Relaxed structures from a DFT study of these cases:
- MoOF4 adsorbed on a disordered RuO2 layer on Ru(0001), with 3.8 OH per nm² (a model of ruthenium's native oxide)
- the reaction MoOF4 → MoOF3* + F* on a disordered RuO2 layer on Ru(0001), with 3.8 OH per nm² (a model of ruthenium's native oxide)
- the reaction O-H* + MoOF4 → O-MoOF3* + HF on a disordered RuO2 layer on Ru(0001), with 3.8 OH per nm² (a model of ruthenium's native oxide)

They can include metastable forms and reference structures, such as a clean host or a free molecule. Learned potentials proposed many of the starting structures, and made any amorphous part.

A slab (H6O35Ru91, net moment 3 μB), relaxed in r2SCAN+rVV10 with the first 25 atoms held:
132
Lattice="13.485 0 0 -6.7425 11.6784 0 0 0 27.5" pbc="T T F"
Ru 1.348 0.779 6
Ru 4.045 0.779 6
Ru 6.742 0.779 6
Ru 9.44 0.779 6
Ru 12.136 0.779 6
Ru 0 3.114 6
Ru 2.697 3.114 6
Ru 5.394 3.114 6
Ru 8.091 3.114 6
Ru 10.788 3.114 6
Ru -1.348 5.45 6
Ru 1.348 5.45 6
Ru 4.045 5.45 6
Ru 6.742 5.45 6
Ru 9.44 5.45 6
Ru -2.697 7.786 6
Ru 0 7.786 6
Ru 2.697 7.786 6
Ru 5.394 7.786 6
Ru 8.091 7.786 6
Ru -4.045 10.121 6
Ru -1.348 10.121 6
Ru 1.348 10.121 6
Ru 4.045 10.121 6
Ru 6.742 10.121 6
Ru 5.386 1.561 8.03
Ru 1.338 3.899 8.025
Ru 4.034 3.901 8.04
Ru 9.433 3.878 8.014
Ru -2.68 6.226 8.023
Ru -0.018 6.245 8.034
Ru -4.043 8.544 8.041
Ru 1.354 8.567 8.036
Ru 6.743 8.558 8.016
Ru -5.372 10.917 8.036
Ru -2.7 10.889 8.038
Ru 0.006 1.535 8.07
Ru 8.098 1.548 8.067
Ru 10.782 1.545 8.074
Ru 2.665 1.564 8.074
Ru -1.36 3.895 8.058
Ru 6.745 3.881 8.061
Ru 2.73 6.236 8.053
Ru 5.41 6.208 8.073
Ru 8.074 6.238 8.054
Ru -1.346 8.569 8.051
Ru 4.072 8.59 8.065
Ru 0 10.893 8.06
Ru 2.714 10.889 8.103
Ru 5.393 10.913 8.067
Ru 9.438 5.42 10.033
Ru 1.346 5.528 10.028
Ru 6.682 0.755 10.113
Ru 4.033 0.872 10.1
Ru 5.385 3.089 10.106
Ru 8.096 3.06 10.115
Ru 10.742 3.094 10.059
Ru -0.031 3.19 10.075
Ru 2.601 3.169 10.138
Ru 6.773 5.36 10.147
Ru -2.688 7.739 10.09
Ru 5.43 7.697 10.14
Ru -0.014 7.798 10.114
Ru 2.775 7.793 10.099
Ru 8.165 7.783 10.126
Ru 1.252 10.028 10.149
Ru -3.99 10.064 10.102
Ru 6.828 10.251 10.06
Ru 1.306 0.833 10.234
Ru 12.163 0.81 10.185
Ru 9.431 0.852 10.202
Ru -1.301 5.438 10.166
Ru 4.102 5.454 10.159
Ru -1.299 10.127 10.157
Ru 4.258 10.051 10.282
O 2.611 10.77 11.385
O -0.579 4.276 11.767
O -2.71 9.898 11.818
O 6.57 0.574 12.038
O 3.986 1.313 11.975
O 8.868 2.186 11.953
O 9.498 5.13 11.95
O 1.192 6.1 11.995
O 5.698 7.393 12.04
O 2.241 3.478 12.107
O 8.458 7.664 12.122
O 2.991 7.968 12.071
O 11.892 1.098 12.208
Ru 6.824 8.927 12.246
O 5.086 9.961 12.226
O 1.296 1.027 12.267
Ru 4.112 3.275 12.343
O 6.881 4.803 12.284
Ru -3.916 11.508 12.34
O 4.158 5.292 12.399
Ru 6.528 11.358 12.37
Ru 6.848 2.471 12.459
Ru -2.996 8.054 12.631
Ru -2.155 5.515 12.707
Ru -0.269 7.506 12.674
Ru 1.697 9.382 12.673
Ru -0.8 10.447 12.79
O -5.394 10.26 12.92
Ru 0.864 4.564 13.152
O 10.987 3.679 13.267
Ru 8.246 5.877 13.252
Ru 2.667 6.457 13.251
Ru 5.789 5.992 13.482
O 5.329 2.747 13.561
O -1.43 8.711 13.589
Ru 12.064 2.11 13.807
Ru 9.313 2.798 13.77
O -0.543 5.843 13.779
O -3.39 6.552 13.814
O 1.304 7.837 13.821
O 0.766 10.568 13.802
O -2.447 11.268 13.864
H 4.547 0.486 14.137
H 7.743 0.784 14.138
O 0.12 3.034 14.051
O 7.647 1.754 14.235
O 8.435 4.304 14.332
O 7.135 7.063 14.312
O 12.903 0.306 14.37
O 4.28 6.998 14.413
O 2.269 4.929 14.606
H 0.25 0.44 14.844
O 10.561 1.967 14.889
H 6.38 4.176 15.013
O 5.667 4.833 14.985
H 4.226 6.627 15.306
H 1.835 5.263 15.403

A slab (F3H5MoO36Ru91, net moment 1.3 μB), relaxed in r2SCAN+rVV10 with the first 25 atoms held:
136
Lattice="13.485 0 0 -6.7425 11.6784 0 0 0 27.5" pbc="T T F"
Ru 1.348 0.779 6
Ru 4.045 0.779 6
Ru 6.742 0.779 6
Ru 9.44 0.779 6
Ru 12.136 0.779 6
Ru 0 3.114 6
Ru 2.697 3.114 6
Ru 5.394 3.114 6
Ru 8.091 3.114 6
Ru 10.788 3.114 6
Ru -1.348 5.45 6
Ru 1.348 5.45 6
Ru 4.045 5.45 6
Ru 6.742 5.45 6
Ru 9.44 5.45 6
Ru -2.697 7.786 6
Ru 0 7.786 6
Ru 2.697 7.786 6
Ru 5.394 7.786 6
Ru 8.091 7.786 6
Ru -4.045 10.121 6
Ru -1.348 10.121 6
Ru 1.348 10.121 6
Ru 4.045 10.121 6
Ru 6.742 10.121 6
Ru 0.001 1.545 8.048
Ru 5.385 1.558 8.029
Ru 1.346 3.893 8.021
Ru 4.041 3.9 8.049
Ru 9.43 3.885 8.012
Ru -2.677 6.235 8.032
Ru -0.017 6.247 8.029
Ru 2.736 6.238 8.047
Ru -4.036 8.532 8.025
Ru 1.355 8.574 8.033
Ru 6.744 8.558 8.014
Ru -5.373 10.913 8.021
Ru -2.692 10.894 8.049
Ru 2.683 1.562 8.076
Ru 8.1 1.551 8.067
Ru 10.783 1.552 8.067
Ru -1.357 3.899 8.054
Ru 6.747 3.878 8.064
Ru 5.412 6.203 8.07
Ru 8.075 6.242 8.055
Ru -1.348 8.582 8.086
Ru 4.072 8.587 8.061
Ru -0.023 10.883 8.077
Ru 2.705 10.893 8.099
Ru 5.387 10.92 8.057
Ru 9.446 5.437 10.034
Ru 1.353 5.518 10.013
Ru 6.8 10.248 10.05
Ru 6.701 0.756 10.118
Ru 4.055 0.857 10.141
Ru 5.382 3.077 10.118
Ru 8.1 3.063 10.116
Ru 10.745 3.105 10.055
Ru -0.021 3.193 10.062
Ru 2.624 3.161 10.144
Ru 6.785 5.365 10.148
Ru 5.428 7.684 10.132
Ru -2.674 7.78 10.146
Ru 0.012 7.797 10.117
Ru 2.792 7.783 10.106
Ru 8.183 7.801 10.132
Ru -4.057 10.11 10.062
Ru 1.303 0.817 10.158
Ru 12.166 0.827 10.184
Ru 9.438 0.863 10.188
Ru -1.288 5.432 10.161
Ru 4.11 5.439 10.155
Ru 1.245 10.033 10.159
Ru 4.241 10.036 10.25
Ru -1.35 10.098 10.264
O 2.652 10.789 11.323
O -0.534 4.23 11.76
O 8.933 2.289 11.971
O 9.55 5.211 11.954
O 1.282 6.012 11.982
O 5.7 7.32 12.02
O 6.722 0.612 12.057
O 1.124 0.983 12.129
O 4.013 1.184 12.064
O 2.27 3.387 12.119
O 3.09 7.847 12.076
O 8.476 7.768 12.12
O -2.353 10.241 12.094
O 11.799 1.127 12.204
Ru 6.753 8.901 12.221
O 4.965 9.882 12.216
Ru -4.047 11.467 12.202
O 6.963 4.807 12.304
Ru 4.141 3.166 12.379
O 4.226 5.187 12.414
Ru 6.353 11.321 12.353
Ru 6.912 2.521 12.48
Ru -0.127 7.454 12.63
Ru 1.878 9.291 12.618
Ru -2.116 5.597 12.684
Ru -2.872 8.301 12.7
O -5.537 10.282 12.814
Ru -0.457 10.498 12.845
Ru 0.906 4.502 13.149
Ru 8.301 5.973 13.241
O 11.059 3.796 13.333
Ru 2.743 6.352 13.261
Ru 5.841 5.965 13.489
O 5.395 2.744 13.578
O -1.179 8.712 13.568
O -0.47 5.837 13.748
O -3.31 6.713 13.748
Ru 12.079 2.149 13.801
Ru 9.382 2.909 13.793
O 1.42 7.768 13.797
O 1.186 10.556 13.782
O 0.158 3.007 14.072
H 7.846 0.894 14.209
O 12.916 0.347 14.335
O 7.725 1.862 14.26
O 7.136 7.126 14.281
O 8.534 4.424 14.351
O 4.322 6.933 14.43
F 2.379 0.292 14.509
F -3.479 9.691 14.533
O 2.329 4.826 14.597
O -1.277 11.257 14.554
H 0.331 0.495 14.671
O 10.596 2.023 14.9
H 6.473 4.167 15.042
O 5.76 4.824 15.002
H 4.282 6.567 15.326
H 1.922 5.131 15.419
Mo -2.775 11.285 15.446
F 3.999 1.356 16.053
O -2.603 10.51 16.914

A slab (F3H5MoO36Ru91, net moment 0.7 μB), relaxed in r2SCAN+rVV10 with the first 25 atoms held:
136
Lattice="13.485 0 0 -6.7425 11.6784 0 0 0 27.5" pbc="T T F"
Ru 1.348 0.779 6
Ru 4.045 0.779 6
Ru 6.742 0.779 6
Ru 9.44 0.779 6
Ru 12.136 0.779 6
Ru 0 3.114 6
Ru 2.697 3.114 6
Ru 5.394 3.114 6
Ru 8.091 3.114 6
Ru 10.788 3.114 6
Ru -1.348 5.45 6
Ru 1.348 5.45 6
Ru 4.045 5.45 6
Ru 6.742 5.45 6
Ru 9.44 5.45 6
Ru -2.697 7.786 6
Ru 0 7.786 6
Ru 2.697 7.786 6
Ru 5.394 7.786 6
Ru 8.091 7.786 6
Ru -4.045 10.121 6
Ru -1.348 10.121 6
Ru 1.348 10.121 6
Ru 4.045 10.121 6
Ru 6.742 10.121 6
Ru 5.384 1.559 8.028
Ru 1.345 3.895 8.024
Ru 4.041 3.9 8.049
Ru 9.433 3.884 8.008
Ru -2.678 6.232 8.027
Ru -0.017 6.247 8.033
Ru -4.04 8.536 8.015
Ru 1.353 8.572 8.038
Ru 6.741 8.559 8.014
Ru -5.369 10.915 8.03
Ru -2.692 10.892 8.049
Ru 0.005 1.543 8.053
Ru 2.68 1.563 8.081
Ru 8.102 1.553 8.064
Ru 10.786 1.552 8.068
Ru -1.356 3.898 8.057
Ru 6.746 3.88 8.063
Ru 2.734 6.237 8.051
Ru 5.41 6.204 8.071
Ru 8.074 6.24 8.053
Ru -1.345 8.583 8.079
Ru 4.073 8.588 8.062
Ru -0.019 10.883 8.073
Ru 2.706 10.892 8.1
Ru 5.388 10.921 8.058
Ru 9.447 5.433 10.03
Ru 1.35 5.524 10.022
Ru 6.706 0.755 10.108
Ru 4.056 0.863 10.136
Ru 5.391 3.077 10.119
Ru 8.097 3.067 10.11
Ru 10.743 3.104 10.056
Ru -0.022 3.196 10.068
Ru 6.783 5.366 10.148
Ru 5.426 7.686 10.135
Ru -2.688 7.794 10.112
Ru -0.002 7.797 10.12
Ru 2.789 7.786 10.104
Ru 8.179 7.8 10.12
Ru -4.043 10.092 10.07
Ru 6.803 10.255 10.054
Ru 1.305 0.823 10.186
Ru 12.171 0.824 10.191
Ru 9.441 0.864 10.186
Ru 2.621 3.16 10.153
Ru -1.291 5.434 10.162
Ru 4.109 5.443 10.159
Ru 1.248 10.032 10.158
Ru 4.245 10.041 10.252
Ru -1.337 10.099 10.258
O 2.65 10.793 11.331
O -0.534 4.259 11.763
O 6.751 0.6 12.039
O 4.033 1.194 12.05
O 8.967 2.29 11.951
O 9.559 5.208 11.951
O 1.257 6.062 11.992
O 5.704 7.329 12.023
O 2.255 3.419 12.118
O 8.485 7.759 12.106
O 3.082 7.89 12.075
O -2.36 10.223 12.081
O 1.163 0.987 12.172
O 11.824 1.127 12.211
Ru 6.763 8.908 12.219
O 4.985 9.897 12.216
Ru -4.021 11.465 12.203
O 6.957 4.8 12.299
Ru 4.123 3.195 12.362
O 4.209 5.215 12.411
Ru 6.388 11.33 12.363
Ru 6.935 2.508 12.459
Ru -2.865 8.271 12.646
Ru 1.86 9.324 12.633
Ru -2.109 5.606 12.694
Ru -0.153 7.504 12.671
O -5.517 10.269 12.834
Ru -0.484 10.516 12.865
Ru 0.903 4.543 13.159
Ru 8.299 5.963 13.234
O 11.067 3.799 13.334
Ru 2.731 6.392 13.262
O 5.397 2.703 13.546
Ru 5.836 5.964 13.487
O -1.24 8.754 13.613
O -3.326 6.724 13.737
Ru 12.092 2.156 13.805
Ru 9.396 2.905 13.784
O -0.478 5.866 13.771
O 1.415 7.802 13.818
O 1.153 10.563 13.821
O 0.16 3.034 14.07
H 7.88 0.869 14.18
O 7.753 1.838 14.228
O 12.923 0.352 14.35
O 8.54 4.415 14.337
O 7.142 7.113 14.279
F -3.786 11.542 14.289
O 4.325 6.948 14.426
O -1.248 11.519 14.454
O 2.295 4.907 14.621
H 0.316 0.493 14.737
O 10.61 2.028 14.903
F 3.158 2.193 15.036
H 6.356 4.089 15.025
O 5.726 4.825 14.999
H 4.278 6.576 15.319
Mo 4.398 0.831 15.401
H 1.865 5.238 15.421
F 5.557 2.026 16.199
O -2.786 11.632 16.746

A slab (F4H6MoO36Ru91, net moment 5.5 μB), relaxed in r2SCAN+rVV10 with the first 25 atoms held:
138
Lattice="13.485 0 0 -6.7425 11.6784 0 0 0 27.5" pbc="T T F"
Ru 1.348 0.779 6
Ru 4.045 0.779 6
Ru 6.742 0.779 6
Ru 9.439 0.779 6
Ru 12.136 0.779 6
Ru 0 3.114 6
Ru 2.697 3.114 6
Ru 5.394 3.114 6
Ru 8.091 3.114 6
Ru 10.788 3.114 6
Ru -1.349 5.45 6
Ru 1.348 5.45 6
Ru 4.045 5.45 6
Ru 6.742 5.45 6
Ru 9.439 5.45 6
Ru -2.697 7.786 6
Ru 0 7.786 6
Ru 2.697 7.786 6
Ru 5.394 7.786 6
Ru 8.091 7.786 6
Ru -4.046 10.121 6
Ru -1.349 10.121 6
Ru 1.348 10.121 6
Ru 4.045 10.121 6
Ru 6.742 10.121 6
Ru 5.385 1.56 8.029
Ru 1.338 3.899 8.026
Ru 4.037 3.899 8.04
Ru 9.431 3.88 8.015
Ru -2.68 6.226 8.024
Ru -0.018 6.242 8.032
Ru 2.73 6.234 8.049
Ru -4.046 8.542 8.048
Ru -1.349 8.565 8.047
Ru 1.354 8.573 8.04
Ru 6.746 8.557 8.021
Ru -5.374 10.918 8.035
Ru -2.703 10.889 8.037
Ru 0.009 1.54 8.069
Ru 8.098 1.549 8.064
Ru 10.78 1.547 8.07
Ru 2.666 1.563 8.072
Ru -1.359 3.897 8.057
Ru 6.746 3.88 8.059
Ru 5.41 6.207 8.077
Ru 8.074 6.244 8.058
Ru 4.076 8.588 8.062
Ru 0.004 10.89 8.066
Ru 2.709 10.887 8.095
Ru 5.393 10.916 8.061
Ru 9.44 5.42 10.033
Ru 1.349 5.526 10.028
Ru 6.828 10.256 10.049
Ru 6.683 0.749 10.109
Ru 4.035 0.868 10.106
Ru 5.401 3.083 10.107
Ru 8.09 3.052 10.117
Ru 10.742 3.095 10.057
Ru -0.033 3.192 10.075
Ru 2.597 3.164 10.129
Ru 6.776 5.361 10.142
Ru -2.693 7.734 10.093
Ru 5.435 7.69 10.15
Ru -0.009 7.795 10.11
Ru 2.774 7.789 10.088
Ru -3.989 10.065 10.105
Ru -1.306 10.124 10.148
Ru 1.309 0.832 10.243
Ru 9.434 0.845 10.197
Ru 12.168 0.813 10.171
Ru -1.302 5.442 10.174
Ru 4.101 5.455 10.163
Ru 8.164 7.787 10.159
Ru 1.246 10.018 10.184
Ru 4.257 10.061 10.261
O 2.619 10.78 11.381
O -0.591 4.278 11.778
O -2.749 9.869 11.816
O 9.522 5.097 11.942
O 6.566 0.561 12.028
O 4.007 1.319 11.983
O 8.868 2.182 11.952
O 1.225 6.08 12.003
O 2.979 7.966 12.032
O 2.239 3.488 12.102
O 5.704 7.389 12.073
O 5.089 10.01 12.129
O 11.903 1.157 12.191
O 8.409 7.646 12.18
O 1.316 1.057 12.271
Ru 4.106 3.285 12.316
O 6.879 4.836 12.255
Ru 6.799 8.949 12.253
Ru -3.907 11.514 12.339
O 4.168 5.304 12.398
Ru 6.541 11.41 12.351
Ru 6.853 2.442 12.468
Ru -3.016 8.023 12.634
Ru -2.138 5.494 12.716
Ru -0.248 7.516 12.654
Ru 1.739 9.406 12.753
Ru -0.813 10.417 12.753
O -5.397 10.301 12.876
Ru 0.865 4.557 13.162
Ru 2.693 6.479 13.24
Ru 8.267 5.834 13.265
O 11 3.69 13.357
Ru 5.8 6.005 13.457
O 5.308 2.737 13.598
O -1.437 8.685 13.562
Ru 12.074 2.097 13.836
Ru 9.322 2.753 13.784
O -0.529 5.852 13.777
O -3.388 6.515 13.824
O 1.298 7.833 13.816
O 0.702 10.568 13.819
O -2.437 11.252 13.843
H 4.565 0.467 14.12
H 7.738 0.734 14.147
O 0.111 3.04 14.058
F 3.288 9.64 14.108
O 7.65 1.708 14.231
O 12.907 0.314 14.34
O 8.398 4.23 14.343
O 4.292 7.072 14.393
F 5.993 9.146 14.384
O 7.23 6.827 14.488
O 2.326 4.918 14.569
H 5.591 3.794 14.736
O 10.538 1.887 14.889
H 5.569 11.421 14.858
O 5.756 4.704 15.106
H 1.969 5.242 15.408
H 6.653 4.678 15.479
Mo 4.522 8.559 15.542
F 4.609 10.348 16.14
F 2.886 8.281 16.35
O 5.522 7.866 16.673

A slab (H6O35Ru91, net moment 0.1 μB), relaxed in r2SCAN+rVV10 with the first 25 atoms held:
132
Lattice="13.485 0 0 -6.7425 11.6784 0 0 0 27.5" pbc="T T F"
Ru 1.348 0.779 6
Ru 4.045 0.779 6
Ru 6.742 0.779 6
Ru 9.439 0.779 6
Ru 12.136 0.779 6
Ru 0 3.114 6
Ru 2.697 3.114 6
Ru 5.394 3.114 6
Ru 8.091 3.114 6
Ru 10.788 3.114 6
Ru -1.349 5.45 6
Ru 1.348 5.45 6
Ru 4.045 5.45 6
Ru 6.742 5.45 6
Ru 9.439 5.45 6
Ru -2.697 7.786 6
Ru 0 7.786 6
Ru 2.697 7.786 6
Ru 5.394 7.786 6
Ru 8.091 7.786 6
Ru -4.046 10.121 6
Ru -1.349 10.121 6
Ru 1.348 10.121 6
Ru 4.045 10.121 6
Ru 6.742 10.121 6
Ru 5.385 1.562 8.03
Ru -1.36 3.9 8.05
Ru 1.338 3.909 8.025
Ru 4.037 3.902 8.037
Ru 9.43 3.88 8.016
Ru -2.678 6.225 8.025
Ru -0.013 6.244 8.049
Ru 2.724 6.227 8.049
Ru -4.041 8.545 8.041
Ru 1.351 8.569 8.029
Ru 6.747 8.555 8.019
Ru -5.376 10.917 8.04
Ru -2.701 10.887 8.039
Ru 0.006 1.534 8.061
Ru 10.778 1.547 8.07
Ru 2.665 1.561 8.069
Ru 8.096 1.55 8.067
Ru 6.743 3.881 8.062
Ru 5.41 6.208 8.076
Ru 8.074 6.237 8.054
Ru -1.34 8.568 8.055
Ru 4.077 8.59 8.067
Ru -0.003 10.892 8.061
Ru 2.712 10.89 8.102
Ru 5.388 10.914 8.067
Ru 9.435 5.42 10.035
Ru 6.679 0.759 10.11
Ru 4.028 0.877 10.105
Ru 5.385 3.087 10.109
Ru 8.094 3.059 10.119
Ru 10.744 3.098 10.054
Ru -0.034 3.178 10.057
Ru 2.59 3.157 10.117
Ru 6.775 5.365 10.147
Ru 1.362 5.532 10.061
Ru -2.68 7.741 10.092
Ru 5.437 7.699 10.147
Ru 0.013 7.796 10.138
Ru 2.76 7.797 10.075
Ru 8.17 7.78 10.131
Ru 1.249 10.03 10.148
Ru -4.002 10.07 10.102
Ru 6.815 10.248 10.057
Ru 1.304 0.83 10.229
Ru 12.159 0.805 10.168
Ru 9.426 0.856 10.198
Ru -1.293 5.437 10.184
Ru 4.098 5.461 10.16
Ru -1.305 10.118 10.166
Ru 4.25 10.057 10.28
O 2.597 10.795 11.382
O -0.661 4.175 11.741
O -2.688 9.939 11.816
O 9.49 5.107 11.949
O 6.538 0.628 12.042
O 3.986 1.336 11.983
O 8.819 2.22 11.975
O 2.986 8.079 12.016
O 2.202 3.432 12.099
O 1.339 5.981 12.07
O 5.704 7.404 12.068
O 8.44 7.68 12.144
O 11.861 1.112 12.192
Ru 6.822 8.954 12.249
O 5.078 9.978 12.228
O 1.276 1.039 12.265
Ru 4.078 3.297 12.327
O 6.876 4.849 12.289
Ru -3.923 11.527 12.337
O 4.158 5.33 12.366
Ru 6.516 11.382 12.371
Ru 6.814 2.53 12.484
Ru -2.986 8.078 12.61
Ru -2.173 5.471 12.696
Ru -0.129 7.402 12.654
Ru 1.682 9.439 12.683
Ru -0.799 10.517 12.787
O -5.398 10.284 12.898
Ru 0.778 4.383 13.123
Ru 8.265 5.891 13.257
Ru 2.847 6.614 13.31
O 10.973 3.681 13.367
O -1.35 8.676 13.434
Ru 5.804 6.062 13.474
O 5.261 2.798 13.631
O -0.523 5.765 13.735
Ru 12.019 2.056 13.834
Ru 9.266 2.801 13.793
O -3.36 6.568 13.79
O 0.744 10.615 13.825
O 1.38 7.881 13.853
O -2.463 11.262 13.872
H 7.672 0.814 14.149
H 4.508 0.474 14.183
O 0.043 2.992 14.177
O 7.58 1.784 14.255
O 4.306 6.984 14.347
O 12.835 0.247 14.378
O 8.403 4.32 14.396
O 2.266 4.975 14.443
O 7.203 6.999 14.416
H 5.534 3.886 14.763
H 5.411 11.361 14.767
O 10.463 1.867 14.866
O 5.861 4.755 15.119
H 6.814 4.58 15.275
H 1.89 5.245 15.291
